Relaxed surfaces of Ba3Lu4O9 (R32)

Miller indices refer to the conventional cell with roughly a = 6.0 Å, c = 24.7 Å. A slab's termination, or an adsorbate's site, needn't be the most stable one. Unless it was free, the lattice is the bulk crystal's, which may come from another functional.

A (01-12) slab (12 Ba, 16 Lu and 36 O atoms), relaxed in r2SCAN:
64
Lattice="5.9992 0 0 0 17.9809 0 0 0 25.3889" pbc="T T F"
O 2.549 17.719 7.973
Ba 0.133 0.152 8.24
O 0.356 5.42 8.523
Ba 2.901 15.31 8.619
O 0.385 14.588 8.682
Ba 2.901 6.069 8.804
Lu 0.046 12.651 9.573
O 4.462 2.198 9.696
Lu 0.033 3.683 9.656
O 1.671 11.285 9.687
O 4.44 7.972 9.845
Lu 3.039 0.494 9.897
O 1.442 2.069 9.964
Lu 3.06 9.615 9.983
O 4.548 11.237 10.069
O 4.695 17.085 10.139
O 1.648 7.938 10.242
Lu 5.961 6.615 10.385
O 4.2 14.038 10.616
O 1.633 16.848 10.611
O 4.486 4.865 10.726
Lu 5.947 15.433 10.712
O 1.41 4.758 11.027
Lu 3.035 3.292 11.203
Lu 2.955 12.431 11.226
O 1.015 13.469 11.275
Ba 0.078 9.668 11.667
Ba 0.021 0.552 12.011
O 3.002 10.153 12.03
O 3.21 1.216 12.1
O 5.746 7.062 12.533
Ba 2.995 6.886 12.61
Ba 2.995 16.082 12.779
O 5.746 15.906 12.856
O 3.21 3.771 13.289
Ba 0.021 4.435 13.378
O 3.002 12.815 13.359
Ba 0.078 13.3 13.722
O 1.015 9.5 14.114
Lu 3.035 1.695 14.186
Lu 2.955 10.537 14.163
O 1.41 0.23 14.362
O 4.486 0.122 14.663
Lu 5.947 7.535 14.677
O 1.633 6.12 14.778
O 4.2 8.931 14.773
Lu 5.961 16.353 15.004
O 1.648 15.03 15.146
O 4.695 5.883 15.249
O 4.548 11.731 15.32
O 1.442 2.918 15.424
Lu 3.06 13.353 15.406
Lu 3.039 4.493 15.492
O 4.44 14.996 15.543
Lu 0.033 1.304 15.733
O 4.462 2.789 15.693
O 1.671 11.683 15.702
Lu 0.046 10.317 15.816
Ba 2.901 16.899 16.585
O 0.385 8.38 16.707
Ba 2.901 7.658 16.77
O 0.356 17.548 16.866
Ba 0.133 4.835 17.149
O 2.549 5.249 17.416

A (01-12) slab with F added as an adsorbate (12 Ba, 1 F, 16 Lu and 36 O atoms, net moment 1 μB), relaxed in r2SCAN with the first 38 atoms held:
65
Lattice="5.9992 0 0 0 17.9809 0 0 0 25.3889" pbc="T T F"
O 2.549 17.719 6.723
Ba 0.133 0.152 6.99
O 0.356 5.42 7.273
O 0.385 14.588 7.432
Ba 2.901 15.31 7.369
Ba 2.901 6.069 7.554
Lu 0.046 12.651 8.323
O 4.462 2.198 8.446
Lu 0.033 3.683 8.406
O 1.671 11.285 8.437
Lu 3.039 0.494 8.647
O 4.44 7.972 8.595
O 1.442 2.069 8.714
Lu 3.06 9.615 8.733
O 4.548 11.237 8.819
O 4.695 17.085 8.889
O 1.648 7.938 8.992
Lu 5.961 6.615 9.135
O 4.2 14.038 9.366
O 1.633 16.848 9.361
O 4.486 4.865 9.476
Lu 5.947 15.433 9.462
O 1.41 4.758 9.777
Lu 3.035 3.292 9.953
Lu 2.955 12.431 9.976
O 1.015 13.469 10.025
Ba 0.078 9.668 10.417
Ba 0.021 0.552 10.761
O 3.21 1.216 10.85
O 3.002 10.153 10.78
O 5.746 7.062 11.283
Ba 2.995 6.886 11.36
Ba 2.995 16.082 11.529
O 5.746 15.906 11.606
O 3.21 3.771 12.039
Ba 0.021 4.435 12.128
O 3.002 12.815 12.109
Ba 0.078 13.3 12.472
O 1.009 9.506 12.855
Lu 2.954 10.533 12.913
Lu 3.049 1.696 12.962
O 1.458 0.148 13.277
O 4.514 0.124 13.505
O 1.675 6.163 13.492
Lu 5.942 7.518 13.451
O 4.199 8.93 13.535
Lu 5.994 16.376 13.715
O 1.675 15.024 13.846
O 1.418 2.915 14.013
O 4.702 5.867 14.021
O 4.548 11.732 14.061
Lu 3.011 4.519 14.198
Lu 3.068 13.352 14.152
O 4.428 2.808 14.317
O 4.476 14.992 14.283
O 1.673 11.694 14.443
Lu 0.05 10.323 14.556
Lu 0.021 1.436 14.693
Ba 2.988 16.865 15.346
Ba 2.895 7.657 15.529
O 0.403 8.404 15.45
O 0.445 17.431 15.578
Ba 0.071 4.701 16.076
O 2.528 5.236 16.134
F 0.096 2.257 16.655

A (01-12) slab with F added as an adsorbate (12 Ba, 1 F, 16 Lu and 36 O atoms, net moment 1 μB), relaxed in r2SCAN with the first 38 atoms held:
65
Lattice="5.9992 0 0 0 17.9809 0 0 0 25.3889" pbc="T T F"
O 2.549 17.719 6.723
Ba 0.133 0.152 6.99
O 0.356 5.42 7.273
O 0.385 14.588 7.432
Ba 2.901 15.31 7.369
Ba 2.901 6.069 7.554
Lu 0.046 12.651 8.323
O 4.462 2.198 8.446
Lu 0.033 3.683 8.406
O 1.671 11.285 8.437
Lu 3.039 0.494 8.647
O 4.44 7.972 8.595
O 1.442 2.069 8.714
Lu 3.06 9.615 8.733
O 4.548 11.237 8.819
O 4.695 17.085 8.889
O 1.648 7.938 8.992
Lu 5.961 6.615 9.135
O 4.2 14.038 9.366
O 1.633 16.848 9.361
O 4.486 4.865 9.476
Lu 5.947 15.433 9.462
O 1.41 4.758 9.777
Lu 3.035 3.292 9.953
Lu 2.955 12.431 9.976
O 1.015 13.469 10.025
Ba 0.078 9.668 10.417
Ba 0.021 0.552 10.761
O 3.21 1.216 10.85
O 3.002 10.153 10.78
O 5.746 7.062 11.283
Ba 2.995 6.886 11.36
Ba 2.995 16.082 11.529
O 5.746 15.906 11.606
O 3.21 3.771 12.039
Ba 0.021 4.435 12.128
O 3.002 12.815 12.109
Ba 0.078 13.3 12.472
O 1.011 9.5 12.859
Lu 2.948 10.542 12.915
Lu 3.041 1.744 12.975
O 1.458 0.177 13.338
O 4.553 0.157 13.379
Lu 5.954 7.538 13.421
O 1.667 6.167 13.512
O 4.206 8.943 13.52
Lu 5.934 16.341 13.684
O 1.411 3.008 13.993
O 4.713 5.889 14.012
O 1.588 15.021 13.973
O 4.531 11.737 14.089
O 4.408 14.979 14.106
Lu 3.038 4.534 14.235
Lu 3.041 13.359 14.155
O 4.475 2.808 14.416
O 1.653 11.674 14.438
Lu 0.107 1.408 14.633
Lu 0.03 10.315 14.561
Ba 2.881 16.984 15.397
Ba 2.903 7.693 15.517
O 0.376 8.381 15.462
O 5.401 17.494 15.517
Ba 0.136 4.885 15.951
F 1.506 1.119 16.239
O 2.533 5.284 16.152

A (01-12) slab with F added as an adsorbate (12 Ba, 1 F, 16 Lu and 36 O atoms, net moment 1 μB), relaxed in r2SCAN with the first 38 atoms held:
65
Lattice="5.9992 0 0 0 17.9809 0 0 0 25.3889" pbc="T T F"
O 2.549 17.719 6.723
Ba 0.133 0.152 6.99
O 0.356 5.42 7.273
O 0.385 14.588 7.432
Ba 2.901 15.31 7.369
Ba 2.901 6.069 7.554
Lu 0.046 12.651 8.323
O 4.462 2.198 8.446
Lu 0.033 3.683 8.406
O 1.671 11.285 8.437
Lu 3.039 0.494 8.647
O 4.44 7.972 8.595
O 1.442 2.069 8.714
Lu 3.06 9.615 8.733
O 4.548 11.237 8.819
O 4.695 17.085 8.889
O 1.648 7.938 8.992
Lu 5.961 6.615 9.135
O 4.2 14.038 9.366
O 1.633 16.848 9.361
O 4.486 4.865 9.476
Lu 5.947 15.433 9.462
O 1.41 4.758 9.777
Lu 3.035 3.292 9.953
Lu 2.955 12.431 9.976
O 1.015 13.469 10.025
Ba 0.078 9.668 10.417
Ba 0.021 0.552 10.761
O 3.21 1.216 10.85
O 3.002 10.153 10.78
O 5.746 7.062 11.283
Ba 2.995 6.886 11.36
Ba 2.995 16.082 11.529
O 5.746 15.906 11.606
O 3.21 3.771 12.039
Ba 0.021 4.435 12.128
O 3.002 12.815 12.109
Ba 0.078 13.3 12.472
O 0.971 9.532 12.84
Lu 3.003 1.633 12.922
Lu 2.948 10.529 12.914
O 1.442 0.144 13.132
O 4.519 0.138 13.374
Lu 5.902 7.551 13.461
O 4.151 8.896 13.519
O 1.604 6.096 13.581
Lu 5.97 16.356 13.755
O 1.377 2.863 13.949
O 1.633 15.008 13.915
O 4.623 5.862 13.996
Lu 2.96 4.43 14.132
O 4.546 11.723 14.055
Lu 3.065 13.354 14.157
O 4.426 15.01 14.285
Lu 5.984 1.322 14.489
O 4.337 2.746 14.549
O 1.692 11.678 14.467
Lu 0.065 10.346 14.573
Ba 2.886 16.896 15.342
O 0.395 8.408 15.403
O 0.334 17.569 15.612
Ba 2.969 7.752 15.681
O 2.27 5.256 16.002
Ba 5.734 5.054 16.166
F 4.433 6.626 17.434

A (01-12) slab with F added as an adsorbate (12 Ba, 1 F, 16 Lu and 36 O atoms, net moment 1 μB), relaxed in r2SCAN with the first 38 atoms held:
65
Lattice="5.9992 0 0 0 17.9809 0 0 0 25.3889" pbc="T T F"
O 2.549 17.719 6.723
Ba 0.133 0.152 6.99
O 0.356 5.42 7.273
O 0.385 14.588 7.432
Ba 2.901 15.31 7.369
Ba 2.901 6.069 7.554
Lu 0.046 12.651 8.323
O 4.462 2.198 8.446
Lu 0.033 3.683 8.406
O 1.671 11.285 8.437
Lu 3.039 0.494 8.647
O 4.44 7.972 8.595
O 1.442 2.069 8.714
Lu 3.06 9.615 8.733
O 4.548 11.237 8.819
O 4.695 17.085 8.889
O 1.648 7.938 8.992
Lu 5.961 6.615 9.135
O 4.2 14.038 9.366
O 1.633 16.848 9.361
O 4.486 4.865 9.476
Lu 5.947 15.433 9.462
O 1.41 4.758 9.777
Lu 3.035 3.292 9.953
Lu 2.955 12.431 9.976
O 1.015 13.469 10.025
Ba 0.078 9.668 10.417
Ba 0.021 0.552 10.761
O 3.21 1.216 10.85
O 3.002 10.153 10.78
O 5.746 7.062 11.283
Ba 2.995 6.886 11.36
Ba 2.995 16.082 11.529
O 5.746 15.906 11.606
O 3.21 3.771 12.039
Ba 0.021 4.435 12.128
O 3.002 12.815 12.109
Ba 0.078 13.3 12.472
Lu 3.037 1.713 12.935
Lu 3.108 10.56 12.942
O 4.936 9.417 13.038
O 1.405 0.242 13.111
Lu 0.035 7.546 13.346
O 4.49 0.167 13.422
O 1.534 5.988 13.466
O 1.689 9.032 13.545
Lu 5.947 16.382 13.748
O 4.538 6.05 13.881
O 1.609 15.048 13.931
O 1.499 11.801 14.073
O 1.473 2.902 14.166
Lu 3.038 13.385 14.162
O 4.392 15.039 14.213
Lu 2.983 4.514 14.252
O 4.494 2.874 14.433
O 4.432 11.722 14.396
Lu 0.034 1.338 14.492
Lu 0.129 10.393 14.669
Ba 2.873 16.919 15.339
O 5.578 7.592 15.524
Ba 2.821 7.747 15.632
O 0.345 17.574 15.616
Ba 0.028 4.953 15.914
O 2.476 5.322 16.146
F 1.071 9.716 16.435

A (01-12) slab (12 Ba, 16 Lu and 36 O atoms), relaxed in HSE06+D4 with the first 38 atoms held:
64
Lattice="5.9992 0 0 0 17.9809 0 0 0 25.3889" pbc="T T F"
O 2.549 17.719 6.723
Ba 0.133 0.152 6.99
O 0.356 5.42 7.273
O 0.385 14.588 7.432
Ba 2.901 15.31 7.369
Ba 2.901 6.069 7.554
Lu 0.046 12.651 8.323
O 4.462 2.198 8.446
Lu 0.033 3.683 8.406
O 1.671 11.285 8.437
Lu 3.039 0.494 8.647
O 4.44 7.972 8.595
O 1.442 2.069 8.714
Lu 3.06 9.615 8.733
O 4.548 11.237 8.819
O 4.695 17.085 8.889
O 1.648 7.938 8.992
Lu 5.961 6.615 9.135
O 4.2 14.038 9.366
O 1.633 16.848 9.361
O 4.486 4.865 9.476
Lu 5.947 15.433 9.462
O 1.41 4.758 9.777
Lu 3.035 3.292 9.953
Lu 2.955 12.431 9.976
O 1.015 13.469 10.025
Ba 0.078 9.668 10.417
Ba 0.021 0.552 10.761
O 3.21 1.216 10.85
O 3.002 10.153 10.78
O 5.746 7.062 11.283
Ba 2.995 6.886 11.36
Ba 2.995 16.082 11.529
O 5.746 15.906 11.606
O 3.21 3.771 12.039
Ba 0.021 4.435 12.128
O 3.002 12.815 12.109
Ba 0.078 13.3 12.472
O 0.985 9.53 12.839
Lu 3.025 1.692 12.93
Lu 2.952 10.535 12.907
O 1.37 0.256 13.071
O 4.455 0.108 13.444
Lu 5.944 7.542 13.416
O 1.649 6.132 13.49
O 4.176 8.912 13.536
Lu 5.959 16.357 13.741
O 1.655 15.04 13.876
O 4.721 5.865 14.001
O 4.552 11.733 14.05
Lu 3.064 13.356 14.149
O 1.429 2.928 14.159
Lu 3.041 4.497 14.217
O 4.445 14.995 14.296
O 4.454 2.785 14.432
Lu 0.028 1.309 14.477
O 1.675 11.69 14.45
Lu 0.051 10.331 14.563
Ba 2.895 16.878 15.318
O 0.421 8.394 15.434
Ba 2.886 7.645 15.5
O 0.403 17.554 15.598
Ba 0.138 4.816 15.876
O 2.517 5.252 16.141

A (01-12) slab with F added as an adsorbate (12 Ba, 1 F, 16 Lu and 36 O atoms, net moment 1 μB), relaxed in HSE06+D4 with the first 38 atoms held:
65
Lattice="5.9992 0 0 0 17.9809 0 0 0 25.3889" pbc="T T F"
O 2.549 17.719 6.723
Ba 0.133 0.152 6.99
O 0.356 5.42 7.273
O 0.385 14.588 7.432
Ba 2.901 15.31 7.369
Ba 2.901 6.069 7.554
Lu 0.046 12.651 8.323
O 4.462 2.198 8.446
Lu 0.033 3.683 8.406
O 1.671 11.285 8.437
Lu 3.039 0.494 8.647
O 4.44 7.972 8.595
O 1.442 2.069 8.714
Lu 3.06 9.615 8.733
O 4.548 11.237 8.819
O 4.695 17.085 8.889
O 1.648 7.938 8.992
Lu 5.961 6.615 9.135
O 4.2 14.038 9.366
O 1.633 16.848 9.361
O 4.486 4.865 9.476
Lu 5.947 15.433 9.462
O 1.41 4.758 9.777
Lu 3.035 3.292 9.953
Lu 2.955 12.431 9.976
O 1.015 13.469 10.025
Ba 0.078 9.668 10.417
Ba 0.021 0.552 10.761
O 3.21 1.216 10.85
O 3.002 10.153 10.78
O 5.746 7.062 11.283
Ba 2.995 6.886 11.36
Ba 2.995 16.082 11.529
O 5.746 15.906 11.606
O 3.21 3.771 12.039
Ba 0.021 4.435 12.128
O 3.002 12.815 12.109
Ba 0.078 13.3 12.472
O 0.991 9.537 12.833
Lu 2.952 10.531 12.907
Lu 3.048 1.725 12.97
O 1.477 0.125 13.432
O 1.693 6.192 13.438
Lu 5.946 7.521 13.434
O 4.535 0.127 13.521
O 4.202 8.942 13.552
Lu 0.001 16.363 13.682
O 1.698 15.039 13.821
O 1.384 2.932 13.947
O 4.728 5.858 14.034
O 4.558 11.751 14.044
Lu 3.073 13.346 14.148
Lu 3.002 4.554 14.197
O 4.387 2.809 14.325
O 4.499 14.993 14.314
O 1.672 11.708 14.438
Lu 0.046 10.327 14.549
Lu 0.006 1.512 14.698
Ba 3.043 16.845 15.301
O 0.434 8.414 15.437
Ba 2.878 7.653 15.515
O 0.55 17.478 15.567
Ba 0.08 4.781 16.101
O 2.47 5.276 16.121
F 0.099 2.302 16.665
